Relaxed structures from a DFT study of an adatom of S on free-standing monolayer GaS

They can include metastable forms and reference structures, such as a clean host or a free molecule. Learned potentials proposed many of the starting structures, and made any amorphous part.

A slab (Ga72S73, charge +1, net moment 1 μB), relaxed in r2SCAN+rVV10:
145
Lattice="21.4627 0 0 -10.7314 18.5873 0 0 0 21" pbc="T T F"
S 7.068 14.359 7.007
S 5.238 17.529 7.006
S 8.814 17.481 6.985
S 17.889 2.154 7.132
S 10.809 14.415 7.132
S 14.287 2.082 7.208
S 12.51 5.169 7.248
S 16.091 5.187 7.248
S 10.732 8.25 7.248
S 1.758 11.326 7.239
S 5.333 11.304 7.202
S 8.947 11.332 7.208
S 12.537 11.342 7.248
S -0.044 14.446 7.239
S 3.517 14.422 7.158
S 1.725 17.554 7.202
S 7.12 2.061 7.318
S 10.702 2.068 7.253
S -1.781 5.148 7.312
S 5.345 5.136 7.318
S 8.927 5.154 7.275
S -0.008 8.227 7.296
S 3.552 8.215 7.28
S 7.142 8.235 7.253
S -3.576 8.26 7.27
S 14.309 8.262 7.259
S -1.806 11.349 7.272
S -5.367 11.361 7.27
S -7.164 14.472 7.311
S -3.611 14.467 7.296
S -1.841 17.557 7.28
S 3.54 2.044 7.386
S 1.761 5.087 7.373
S -5.446 17.569 7.372
S -0.04 1.973 7.525
S -9.043 17.566 7.526
Ga 17.736 0.014 7.987
Ga 8.88 15.354 7.988
Ga 5.336 15.472 8.13
Ga 7.125 12.361 8.226
Ga 3.536 18.577 8.225
Ga 10.698 0.002 8.323
Ga 12.5 3.103 8.31
Ga 16.082 3.109 8.272
Ga 10.724 6.192 8.334
Ga 14.296 6.2 8.33
Ga 17.875 6.204 8.347
Ga 1.778 9.279 8.349
Ga 5.351 9.264 8.323
Ga 8.937 9.274 8.31
Ga 12.517 9.281 8.33
Ga 16.095 9.292 8.341
Ga -0.012 12.385 8.325
Ga 3.555 12.369 8.271
Ga 10.733 12.373 8.273
Ga 14.31 12.379 8.347
Ga -1.807 15.488 8.349
Ga 1.758 15.482 8.271
Ga 10.444 18.421 8.26
Ga 7.13 0.001 8.393
Ga 5.358 3.094 8.422
Ga 8.932 3.098 8.358
Ga 19.603 3.114 8.41
Ga -0.009 6.187 8.41
Ga 3.566 6.174 8.393
Ga 7.148 6.187 8.358
Ga -1.793 9.288 8.355
Ga -3.584 12.39 8.355
Ga 12.498 15.42 8.41
Ga -5.378 15.486 8.409
Ga 3.558 0.029 8.52
Ga 1.804 3.067 8.521
Ga 17.819 0.114 10.401
Ga 9.009 15.376 10.401
S 9.482 17.866 10.413
Ga 5.4 15.51 10.573
Ga 12.525 3.098 10.747
Ga 16.104 3.097 10.721
Ga 8.945 9.298 10.747
Ga 3.592 12.407 10.706
Ga 7.173 12.437 10.67
Ga 10.734 12.398 10.721
Ga 1.809 15.495 10.706
Ga 3.626 18.581 10.67
Ga 7.191 0.003 10.83
Ga 10.762 0.003 10.76
Ga -1.795 3.113 10.848
Ga 8.962 3.103 10.796
Ga -3.58 6.209 10.785
Ga 0.004 6.21 10.845
Ga 3.598 6.226 10.83
Ga 7.168 6.21 10.797
Ga 10.736 6.199 10.773
Ga 14.305 6.193 10.768
Ga -5.365 9.294 10.78
Ga -1.784 9.3 10.794
Ga 1.799 9.31 10.788
Ga 5.384 9.319 10.761
Ga 12.516 9.292 10.768
Ga -7.144 12.382 10.785
Ga -3.569 12.392 10.794
Ga 0.013 12.399 10.763
Ga -8.933 15.476 10.848
Ga -5.351 15.487 10.845
Ga -1.769 15.49 10.787
Ga 3.626 0.042 10.949
Ga 1.849 3.118 10.95
Ga 5.396 3.116 10.864
S 3.651 14.499 11.727
S 7.232 14.582 11.661
S 5.513 17.559 11.661
S 14.335 2.039 11.777
S 17.892 1.96 11.782
S 10.762 2.061 11.846
S 16.1 5.136 11.831
S 12.527 5.154 11.84
S 7.166 8.29 11.846
S 10.726 8.272 11.84
S 14.305 8.259 11.846
S 1.821 11.393 11.828
S 5.403 11.422 11.782
S 8.933 11.395 11.777
S 12.498 11.376 11.831
S 0.045 14.469 11.828
S 10.644 14.515 11.782
S 1.862 17.556 11.782
S 7.192 2.07 11.904
S -1.811 5.181 11.899
S 1.813 5.218 11.937
S 5.389 5.194 11.904
S 8.958 5.172 11.864
S -3.58 8.266 11.864
S 0.009 8.288 11.883
S 3.602 8.309 11.867
S -5.363 11.354 11.864
S -1.77 11.369 11.856
S -7.15 14.428 11.899
S -3.549 14.451 11.882
S -5.305 17.548 11.937
S -1.735 17.553 11.867
S 3.63 2.096 12.02
S 0.01 2.259 12.098
S -8.769 17.466 12.096
Ga 10.7 18.568 12.277
S 9.551 17.889 14.015

A slab (Ga72S73, charge +1, net moment 1 μB), relaxed in HSE06:
145
Lattice="21.5908 0 0 -10.7954 18.6982 0 0 0 21" pbc="T T F"
S 0.001 2.091 7.322
S 3.601 2.079 7.325
S 7.197 2.078 7.322
S 10.793 2.079 7.319
S 14.389 2.081 7.323
S 17.986 2.097 7.302
S -1.799 5.197 7.327
S 1.8 5.195 7.325
S 5.398 5.194 7.322
S 8.996 5.194 7.32
S 12.593 5.196 7.319
S 16.19 5.2 7.32
S -3.598 8.312 7.323
S 0 8.31 7.324
S 3.598 8.309 7.322
S 7.196 8.308 7.32
S 10.796 8.308 7.319
S 14.395 8.311 7.321
S -5.397 11.427 7.323
S -1.799 11.427 7.323
S 1.799 11.426 7.323
S 5.396 11.421 7.321
S 8.997 11.421 7.323
S 12.598 11.422 7.321
S -7.194 14.542 7.326
S -3.598 14.543 7.324
S -0.001 14.543 7.322
S 3.596 14.542 7.324
S 7.185 14.529 7.307
S 10.809 14.529 7.305
S -8.984 17.654 7.322
S -5.396 17.66 7.324
S -1.801 17.659 7.322
S 1.793 17.66 7.32
S 5.378 17.657 7.303
S 8.985 17.654 7.342
Ga 0.01 0.006 8.313
Ga 17.955 0.022 8.324
Ga 8.996 15.542 8.325
Ga 3.618 0.009 8.39
Ga 7.202 0.004 8.389
Ga 10.788 0.004 8.387
Ga 14.374 0.006 8.382
Ga -1.808 3.128 8.381
Ga 1.816 3.129 8.39
Ga 5.408 3.122 8.389
Ga 8.996 3.119 8.387
Ga 12.583 3.123 8.386
Ga 16.178 3.131 8.382
Ga -3.604 6.24 8.389
Ga 0.003 6.239 8.39
Ga 3.605 6.236 8.389
Ga 7.2 6.231 8.387
Ga 10.793 6.231 8.386
Ga 14.387 6.237 8.387
Ga -5.398 9.349 8.389
Ga 1.8 9.349 8.39
Ga 5.398 9.341 8.388
Ga 8.996 9.336 8.387
Ga 12.595 9.341 8.387
Ga -1.799 9.351 8.39
Ga 7.193 12.445 8.384
Ga 10.8 12.445 8.383
Ga -7.193 12.458 8.389
Ga -3.596 12.465 8.39
Ga -0.001 12.465 8.389
Ga 3.596 12.459 8.388
Ga -8.989 15.57 8.381
Ga -5.39 15.582 8.39
Ga -1.799 15.582 8.389
Ga 1.792 15.583 8.387
Ga 5.39 15.579 8.374
Ga 10.787 0.005 10.85
Ga 14.357 0.011 10.848
Ga 0.193 0.109 10.777
Ga 17.819 0.119 10.779
Ga -1.806 3.13 10.842
Ga 12.581 3.125 10.849
Ga 16.166 3.146 10.848
Ga 10.793 6.231 10.849
Ga 14.385 6.239 10.849
Ga 8.997 9.333 10.849
Ga 12.596 9.338 10.85
Ga 7.188 12.428 10.85
Ga 10.808 12.426 10.85
Ga 3.597 12.46 10.849
Ga 9.015 15.37 10.78
Ga -8.987 15.569 10.842
Ga 1.794 15.583 10.849
Ga 5.393 15.58 10.835
Ga 3.641 0.013 10.855
Ga 7.207 0.005 10.852
Ga 1.831 3.146 10.855
Ga 5.413 3.125 10.852
Ga 8.997 3.12 10.85
Ga -3.603 6.241 10.851
Ga 0.003 6.241 10.852
Ga 3.608 6.239 10.852
Ga 7.201 6.232 10.85
Ga -5.398 9.349 10.852
Ga 5.398 9.339 10.85
Ga -1.799 9.352 10.852
Ga 1.801 9.35 10.852
Ga -7.192 12.457 10.851
Ga -3.596 12.464 10.852
Ga 0 12.465 10.851
Ga -5.389 15.581 10.851
Ga -1.797 15.582 10.852
S 8.959 17.642 11.71
S 0.008 2.091 11.924
S 3.608 2.083 11.924
S 7.201 2.079 11.92
S 10.793 2.079 11.919
S 14.387 2.083 11.915
S 17.98 2.098 11.93
S -1.799 5.19 11.914
S 1.803 5.203 11.924
S 5.401 5.196 11.92
S 8.997 5.194 11.918
S 12.592 5.196 11.919
S 16.188 5.204 11.921
S -3.597 8.311 11.919
S 0 8.311 11.92
S 3.599 8.311 11.92
S 7.197 8.307 11.919
S 10.796 8.307 11.919
S 14.394 8.31 11.92
S -5.396 11.427 11.919
S -1.798 11.427 11.919
S 1.801 11.429 11.918
S 5.394 11.419 11.921
S 8.998 11.417 11.916
S 12.601 11.417 11.922
S -7.199 14.545 11.915
S -3.597 14.543 11.919
S 0.003 14.544 11.918
S 3.608 14.548 11.909
S 7.196 14.53 11.917
S 10.808 14.522 11.932
S -8.979 17.659 11.924
S -5.388 17.658 11.924
S -1.799 17.659 11.92
S 1.791 17.66 11.92
S 5.384 17.666 11.917
S 9.068 17.704 13.698

A slab (Ga72S73, charge +1, net moment 1 μB), relaxed in HSE06:
145
Lattice="21.5908 0 0 -10.7954 18.6982 0 0 0 21" pbc="T T F"
S 7.114 14.448 6.94
S 5.274 17.636 6.941
S 8.872 17.588 6.935
S 14.37 2.095 7.132
S 17.992 2.168 7.061
S 5.366 11.374 7.128
S 8.999 11.398 7.131
S 3.541 14.51 7.085
S 10.873 14.498 7.058
S 1.738 17.659 7.128
S 7.161 2.073 7.242
S 10.765 2.08 7.177
S -1.792 5.178 7.238
S 5.375 5.165 7.242
S 8.979 5.184 7.198
S 12.584 5.2 7.172
S 16.186 5.219 7.172
S -3.598 8.309 7.195
S -0.008 8.276 7.222
S 3.574 8.265 7.205
S 7.184 8.283 7.177
S 10.795 8.298 7.172
S 14.395 8.311 7.182
S -5.399 11.428 7.195
S -1.816 11.417 7.197
S 1.769 11.395 7.165
S 12.612 11.409 7.171
S -0.043 14.533 7.165
S -7.208 14.558 7.236
S -3.632 14.553 7.222
S -1.851 17.661 7.205
S 3.558 2.055 7.313
S 1.771 5.117 7.298
S -5.479 17.674 7.297
S -0.045 1.975 7.478
S -9.107 17.671 7.477
Ga 17.843 0.02 7.913
Ga 8.939 15.443 7.912
Ga 7.17 12.432 8.144
Ga 5.368 15.564 8.053
Ga 3.556 18.692 8.145
Ga 10.762 0.003 8.239
Ga 12.572 3.122 8.225
Ga 16.173 3.13 8.19
Ga 10.786 6.228 8.249
Ga 14.38 6.238 8.245
Ga 5.383 9.319 8.239
Ga 8.99 9.327 8.225
Ga 12.592 9.336 8.245
Ga 3.577 12.444 8.188
Ga 10.797 12.442 8.188
Ga -0.012 12.459 8.242
Ga 1.77 15.575 8.189
Ga 10.502 18.529 8.215
Ga 7.172 0.001 8.31
Ga 5.388 3.111 8.338
Ga 8.983 3.116 8.273
Ga 19.714 3.136 8.333
Ga -0.009 6.223 8.327
Ga 3.586 6.211 8.31
Ga 7.19 6.222 8.273
Ga 17.981 6.241 8.265
Ga -1.804 9.344 8.272
Ga 1.789 9.335 8.266
Ga 16.19 9.348 8.257
Ga -3.606 12.464 8.272
Ga 14.395 12.452 8.264
Ga 12.572 15.505 8.331
Ga -5.411 15.579 8.327
Ga -1.817 15.581 8.266
Ga 3.584 0.03 8.443
Ga 1.817 3.089 8.444
Ga 17.92 0.127 10.346
Ga 9.069 15.455 10.345
S 9.532 17.968 10.379
Ga 5.434 15.603 10.518
Ga 3.615 12.482 10.648
Ga 7.216 12.506 10.612
Ga 1.822 15.588 10.648
Ga 3.643 18.695 10.613
Ga 10.825 0.003 10.7
Ga 9.013 3.122 10.736
Ga 12.597 3.117 10.687
Ga 16.192 3.121 10.662
Ga -3.603 6.247 10.727
Ga 7.21 6.245 10.736
Ga 10.798 6.235 10.712
Ga 14.388 6.232 10.707
Ga -5.398 9.349 10.72
Ga 12.59 9.345 10.706
Ga -1.795 9.357 10.734
Ga 1.81 9.367 10.728
Ga 5.415 9.373 10.7
Ga 8.998 9.351 10.686
Ga -7.187 12.455 10.726
Ga -3.59 12.466 10.734
Ga 0.014 12.474 10.704
Ga 10.798 12.463 10.66
Ga -1.779 15.583 10.728
Ga 7.234 0.002 10.771
Ga 5.428 3.134 10.805
Ga 19.775 3.139 10.793
Ga 0.004 6.249 10.788
Ga 3.618 6.264 10.771
Ga -5.382 15.578 10.787
Ga 12.605 15.557 10.791
Ga 3.655 0.041 10.893
Ga 1.863 3.145 10.894
S 7.276 14.662 11.594
S 5.54 17.669 11.594
S 17.988 1.984 11.719
S 14.416 2.054 11.711
S 5.435 11.487 11.715
S 8.986 11.458 11.711
S 3.673 14.586 11.661
S 10.712 14.586 11.718
S 1.87 17.662 11.715
S 7.234 2.082 11.835
S 10.824 2.074 11.777
S -1.823 5.217 11.836
S 5.421 5.224 11.835
S 9.01 5.202 11.795
S 12.599 5.185 11.771
S 16.193 5.171 11.764
S -3.603 8.317 11.795
S 0.009 8.339 11.815
S 7.207 8.337 11.777
S 10.79 8.32 11.77
S 14.389 8.308 11.777
S 3.623 8.358 11.799
S -5.395 11.421 11.795
S -1.781 11.438 11.789
S 12.574 11.439 11.763
S 1.833 11.461 11.76
S -7.19 14.512 11.834
S -3.57 14.537 11.814
S 0.046 14.555 11.76
S -1.746 17.658 11.799
S 1.824 5.254 11.874
S -5.334 17.651 11.874
S 3.652 2.108 11.954
S 0.01 2.277 12.021
S -8.82 17.568 12.02
Ga 10.781 18.692 12.235
S 9.727 18.086 14.065

A slab (Ga72S73), relaxed in HSE06:
145
Lattice="21.5908 0 0 -10.7954 18.6982 0 0 0 21" pbc="T T F"
S 0 2.085 7.258
S 3.598 2.077 7.267
S 7.197 2.077 7.262
S 10.795 2.077 7.262
S 14.394 2.077 7.266
S 17.992 2.085 7.256
S -1.799 5.191 7.271
S 1.8 5.195 7.264
S 5.398 5.194 7.262
S 8.996 5.194 7.262
S 12.595 5.194 7.262
S 16.193 5.195 7.263
S -3.598 8.31 7.264
S 0 8.31 7.265
S 3.598 8.311 7.264
S 7.197 8.31 7.262
S 10.796 8.31 7.262
S 14.395 8.311 7.263
S -5.398 11.427 7.264
S -1.799 11.427 7.265
S 1.799 11.427 7.265
S 5.397 11.426 7.264
S 8.996 11.427 7.266
S 12.596 11.426 7.263
S -7.199 14.544 7.271
S -3.599 14.543 7.265
S 0 14.543 7.265
S 3.601 14.544 7.271
S 7.191 14.539 7.257
S 10.801 14.539 7.257
S -8.99 17.656 7.258
S -5.397 17.659 7.264
S -1.799 17.659 7.264
S 1.798 17.659 7.263
S 5.391 17.656 7.256
S 8.996 17.659 7.28
Ga 0.014 0.008 8.314
Ga 3.602 -0.001 8.332
Ga 7.198 0 8.329
Ga 10.795 0 8.329
Ga 14.391 -0.001 8.331
Ga 17.978 0.009 8.312
Ga -1.799 3.114 8.335
Ga 1.8 3.12 8.332
Ga 5.4 3.117 8.329
Ga 8.996 3.116 8.327
Ga 12.593 3.117 8.328
Ga 16.192 3.12 8.331
Ga -3.6 6.234 8.331
Ga 0.002 6.234 8.332
Ga 3.599 6.233 8.329
Ga 7.197 6.233 8.327
Ga 10.795 6.233 8.327
Ga 14.393 6.233 8.328
Ga -5.397 9.349 8.33
Ga -1.799 9.349 8.331
Ga 1.799 9.349 8.33
Ga 5.398 9.348 8.329
Ga 8.996 9.347 8.328
Ga 12.595 9.348 8.328
Ga -7.197 12.464 8.332
Ga -3.598 12.465 8.33
Ga 0 12.465 8.331
Ga 3.599 12.464 8.332
Ga 7.195 12.463 8.332
Ga 10.798 12.463 8.331
Ga -8.999 15.583 8.335
Ga -5.396 15.583 8.332
Ga -1.799 15.581 8.33
Ga 1.798 15.583 8.332
Ga 5.4 15.583 8.335
Ga 8.996 15.566 8.314
Ga 0.074 0.043 10.777
Ga 7.198 0.001 10.791
Ga 10.794 0.001 10.79
Ga 14.39 -0.002 10.794
Ga 17.917 0.043 10.775
Ga 1.8 3.121 10.795
Ga 5.4 3.117 10.79
Ga 8.997 3.117 10.789
Ga 12.593 3.117 10.789
Ga 16.193 3.121 10.794
Ga 19.791 3.107 10.8
Ga -3.599 6.233 10.793
Ga 0.001 6.233 10.793
Ga 3.6 6.234 10.791
Ga 7.197 6.233 10.789
Ga 10.795 6.233 10.789
Ga 14.393 6.233 10.79
Ga -5.397 9.349 10.791
Ga -1.799 9.349 10.792
Ga 1.799 9.349 10.792
Ga 5.398 9.348 10.791
Ga 8.996 9.347 10.789
Ga 12.595 9.348 10.79
Ga -7.197 12.465 10.793
Ga -3.599 12.465 10.792
Ga 0 12.466 10.792
Ga 3.599 12.465 10.793
Ga 7.193 12.463 10.795
Ga 10.799 12.463 10.795
Ga 8.996 15.495 10.776
Ga -5.397 15.582 10.793
Ga -1.799 15.582 10.792
Ga 1.799 15.582 10.793
Ga 5.405 15.587 10.8
Ga 12.587 15.586 10.8
Ga -7.193 18.696 10.795
S 8.995 17.66 11.769
S 0.006 2.085 11.876
S 3.601 2.079 11.854
S 7.198 2.078 11.855
S 10.795 2.078 11.855
S 14.392 2.079 11.854
S 17.985 2.084 11.876
S -1.799 5.191 11.855
S 1.801 5.197 11.858
S 5.399 5.194 11.855
S 8.996 5.194 11.853
S 12.594 5.194 11.855
S 16.191 5.197 11.858
S -3.598 8.31 11.857
S 0 8.311 11.857
S 3.599 8.31 11.856
S 7.197 8.309 11.855
S 10.795 8.309 11.855
S 14.394 8.31 11.855
S -5.397 11.427 11.857
S -1.799 11.427 11.857
S 1.799 11.427 11.857
S 5.396 11.423 11.859
S 8.996 11.424 11.854
S 12.597 11.423 11.858
S -7.2 14.544 11.855
S -3.599 14.543 11.857
S 0 14.543 11.857
S 3.601 14.545 11.855
S 7.194 14.534 11.876
S 10.798 14.534 11.876
S -8.987 17.661 11.876
S -5.394 17.66 11.858
S -1.799 17.66 11.856
S 1.796 17.66 11.858
S 5.388 17.662 11.876
S 8.991 17.66 13.744

A slab (Ga72S73), relaxed in HSE06:
145
Lattice="21.5908 0 0 -10.7954 18.6982 0 0 0 21" pbc="T T F"
S 10.795 2.078 7.648
S 5.393 5.173 7.638
S 8.993 5.177 7.625
S 12.598 5.177 7.625
S 16.198 5.173 7.638
S -3.594 8.324 7.589
S 0 8.325 7.617
S 3.594 8.324 7.589
S 7.192 8.292 7.598
S 10.795 8.288 7.595
S 14.399 8.293 7.598
S -5.393 11.434 7.588
S -1.799 11.448 7.609
S 1.799 11.448 7.608
S 5.393 11.434 7.588
S 8.993 11.411 7.593
S 12.597 11.411 7.593
S -7.195 14.549 7.616
S 7.196 14.549 7.615
S 10.795 14.528 7.61
S -3.609 14.568 7.635
S 0 14.569 7.624
S 3.609 14.568 7.634
S -1.811 17.677 7.649
S 1.811 17.677 7.649
S 3.558 2.08 7.743
S 7.172 2.079 7.673
S 14.418 2.079 7.673
S 18.033 2.08 7.742
S -1.794 5.189 7.698
S 1.794 5.189 7.697
S -5.431 17.679 7.686
S 5.431 17.679 7.685
S -9.051 17.682 7.839
S 9.052 17.682 7.838
S 0 2.056 7.852
Ga 7.185 0.002 8.735
Ga 10.795 0.004 8.713
Ga 14.406 0.002 8.734
Ga 8.99 3.113 8.713
Ga 12.6 3.113 8.713
Ga 7.196 6.224 8.686
Ga 10.795 6.22 8.68
Ga 14.395 6.224 8.685
Ga 0 6.271 8.724
Ga 3.62 6.266 8.684
Ga 17.971 6.266 8.684
Ga 8.996 9.331 8.658
Ga 12.595 9.331 8.658
Ga -5.4 9.355 8.653
Ga -1.805 9.369 8.671
Ga 1.805 9.369 8.671
Ga 5.4 9.356 8.653
Ga 10.795 12.442 8.665
Ga -3.606 12.477 8.674
Ga 0 12.486 8.677
Ga 3.606 12.477 8.673
Ga 7.197 12.456 8.659
Ga 14.394 12.456 8.66
Ga 9.003 15.52 8.724
Ga 12.588 15.52 8.724
Ga -5.414 15.585 8.717
Ga -1.802 15.596 8.701
Ga 1.802 15.595 8.7
Ga 5.414 15.585 8.716
Ga 3.594 0.005 8.815
Ga 17.997 0.005 8.813
Ga -1.799 3.149 8.836
Ga 1.799 3.149 8.836
Ga 5.383 3.119 8.757
Ga 16.208 3.119 8.756
Ga 0 0.027 9.011
Ga 7.201 6.227 11.148
Ga 10.795 6.221 11.143
Ga 14.39 6.227 11.148
Ga -3.657 6.336 11.135
Ga 3.657 6.336 11.135
Ga 8.997 9.323 11.119
Ga 12.593 9.323 11.119
Ga -5.41 9.369 11.115
Ga -1.812 9.394 11.136
Ga 1.812 9.394 11.136
Ga 5.41 9.37 11.115
Ga 7.184 12.422 11.122
Ga 10.795 12.41 11.129
Ga 14.408 12.422 11.122
Ga -3.605 12.477 11.136
Ga 0 12.492 11.139
Ga 3.605 12.477 11.136
Ga 10.795 0.002 11.175
Ga 5.373 3.119 11.223
Ga 8.99 3.114 11.176
Ga 12.6 3.114 11.176
Ga 16.217 3.119 11.222
Ga 0 6.338 11.179
Ga 8.965 15.422 11.168
Ga 12.626 15.422 11.168
Ga -5.406 15.569 11.183
Ga -1.799 15.592 11.163
Ga 1.799 15.592 11.162
Ga 5.406 15.569 11.182
Ga -3.603 18.695 11.197
Ga 3.603 18.695 11.196
Ga -1.862 3.274 11.299
Ga 1.862 3.275 11.299
Ga -7.207 18.672 11.268
Ga 7.207 18.671 11.267
Ga 10.796 18.498 11.511
S 10.795 2.08 12.239
S 5.398 5.225 12.236
S 8.998 5.197 12.224
S 12.593 5.197 12.224
S 16.193 5.224 12.237
S -1.871 5.403 12.244
S 1.871 5.403 12.244
S 7.194 8.31 12.192
S 10.795 8.298 12.196
S 14.396 8.31 12.192
S -3.623 8.386 12.214
S 0 8.404 12.225
S 3.624 8.387 12.214
S -5.392 11.418 12.202
S 5.393 11.419 12.201
S 8.988 11.387 12.187
S 12.603 11.387 12.187
S -1.801 11.461 12.204
S 1.802 11.461 12.203
S -7.158 14.446 12.245
S 7.158 14.446 12.244
S 10.795 14.444 12.243
S -3.592 14.541 12.222
S 3.592 14.541 12.222
S 0 14.555 12.223
S -1.794 17.661 12.245
S 1.794 17.661 12.244
S 3.574 2.081 12.335
S 7.192 2.081 12.258
S 14.399 2.081 12.258
S 18.016 2.081 12.334
S -8.887 17.416 12.298
S 8.887 17.417 12.297
S -5.378 17.639 12.281
S 5.378 17.639 12.281
S 0 2.946 12.691
S 0 1.057 13.412

A slab (Ga72S73, charge +2), relaxed in HSE06:
145
Lattice="21.5908 0 0 -10.7954 18.6982 0 0 0 21" pbc="T T F"
S 5.263 17.639 7.246
S 17.968 2.173 7.349
S 7.108 14.457 7.263
S 10.827 14.478 7.303
S 8.858 17.597 7.296
S 14.351 2.096 7.426
S 5.353 11.375 7.425
S 8.973 11.387 7.413
S 12.599 11.405 7.449
S 3.536 14.515 7.392
S 1.728 17.661 7.425
S 7.144 2.073 7.549
S 10.748 2.082 7.468
S -1.807 5.191 7.516
S 5.358 5.164 7.542
S 8.961 5.183 7.488
S 12.565 5.2 7.454
S 16.168 5.223 7.453
S -3.608 8.314 7.471
S -0.017 8.277 7.514
S 3.561 8.263 7.501
S 7.164 8.278 7.469
S 10.776 8.295 7.451
S 14.379 8.31 7.454
S -5.403 11.422 7.467
S -1.82 11.418 7.48
S 1.762 11.397 7.459
S -7.187 14.537 7.457
S -0.047 14.536 7.458
S -3.635 14.554 7.514
S -1.856 17.664 7.499
S 3.541 2.061 7.618
S 1.758 5.114 7.607
S -5.472 17.672 7.567
S -0.064 1.987 7.818
S -9.113 17.663 7.858
Ga 17.803 0.044 8.228
Ga 8.934 15.435 8.228
Ga 14.332 -0.001 8.445
Ga 7.155 12.422 8.444
Ga 5.352 15.571 8.365
Ga 10.756 0.009 8.534
Ga 12.552 3.128 8.516
Ga 16.144 3.143 8.478
Ga 10.77 6.227 8.534
Ga 14.358 6.242 8.525
Ga 17.958 6.253 8.542
Ga 5.37 9.319 8.535
Ga 8.973 9.316 8.512
Ga 12.576 9.325 8.519
Ga 16.174 9.342 8.531
Ga 3.566 12.444 8.49
Ga 10.774 12.42 8.457
Ga 14.394 12.442 8.526
Ga -0.02 12.46 8.534
Ga 12.567 15.423 8.517
Ga 1.76 15.578 8.489
Ga 10.492 18.548 8.526
Ga 7.176 0 8.606
Ga 5.381 3.12 8.643
Ga 8.975 3.121 8.569
Ga 19.669 3.164 8.611
Ga -0.028 6.231 8.62
Ga 3.578 6.218 8.611
Ga 7.178 6.222 8.569
Ga -1.817 9.347 8.556
Ga 1.778 9.339 8.561
Ga -3.612 12.456 8.551
Ga -5.421 15.574 8.594
Ga -1.818 15.582 8.558
Ga 3.626 0.036 8.717
Ga 1.81 3.101 8.753
Ga 17.826 0.167 10.661
Ga 9.053 15.386 10.669
Ga 5.417 15.607 10.831
S 9.418 17.969 10.763
Ga 14.405 0.006 10.917
Ga 10.778 12.421 10.934
Ga 3.602 12.482 10.95
Ga 7.197 12.481 10.914
Ga 10.821 0.01 10.997
Ga 9.008 3.13 11.032
Ga 12.573 3.127 10.979
Ga 16.144 3.148 10.953
Ga 7.202 6.249 11.033
Ga 10.782 6.235 10.999
Ga 14.361 6.24 10.988
Ga 17.95 6.278 11.005
Ga 8.984 9.337 10.975
Ga 12.576 9.33 10.982
Ga 16.174 9.347 10.995
Ga -1.812 9.364 11.02
Ga 1.798 9.374 11.024
Ga 5.402 9.371 10.998
Ga 14.409 12.425 10.996
Ga -3.597 12.458 11.013
Ga 0.004 12.475 10.997
Ga 12.616 15.319 10.954
Ga -1.78 15.583 11.019
Ga 1.809 15.59 10.95
Ga 7.262 0.002 11.073
Ga 5.434 3.157 11.114
Ga 19.683 3.221 11.064
Ga -0.018 6.269 11.081
Ga 3.613 6.28 11.073
Ga -5.387 15.572 11.062
Ga 3.844 0.115 11.166
Ga 1.877 3.185 11.202
S -8.894 17.591 11.81
S 7.26 14.643 11.911
S 5.506 17.675 11.919
S 17.948 2.021 12.029
S 14.39 2.064 12.011
S 8.976 11.445 12.008
S 12.568 11.429 12.032
S 5.419 11.481 12.022
S 3.66 14.587 11.969
S 10.728 14.552 12.019
S 1.853 17.663 12.023
S 7.227 2.083 12.136
S 10.809 2.077 12.077
S 5.41 5.234 12.145
S 8.998 5.206 12.093
S 12.582 5.192 12.062
S 16.167 5.191 12.053
S -1.863 5.263 12.135
S -3.625 8.333 12.083
S -0.008 8.349 12.11
S 7.195 8.337 12.075
S 10.778 8.318 12.059
S 14.373 8.312 12.062
S 3.609 8.364 12.103
S -5.403 11.414 12.078
S -1.794 11.441 12.08
S 1.819 11.464 12.061
S -7.19 14.49 12.128
S -3.585 14.535 12.091
S 0.034 14.554 12.06
S -1.739 17.654 12.103
S 1.809 5.274 12.183
S -5.297 17.632 12.206
S 3.644 2.114 12.285
Ga -0.103 0.215 12.374
S -0.067 2.418 12.365
S -9.685 17.701 13.754
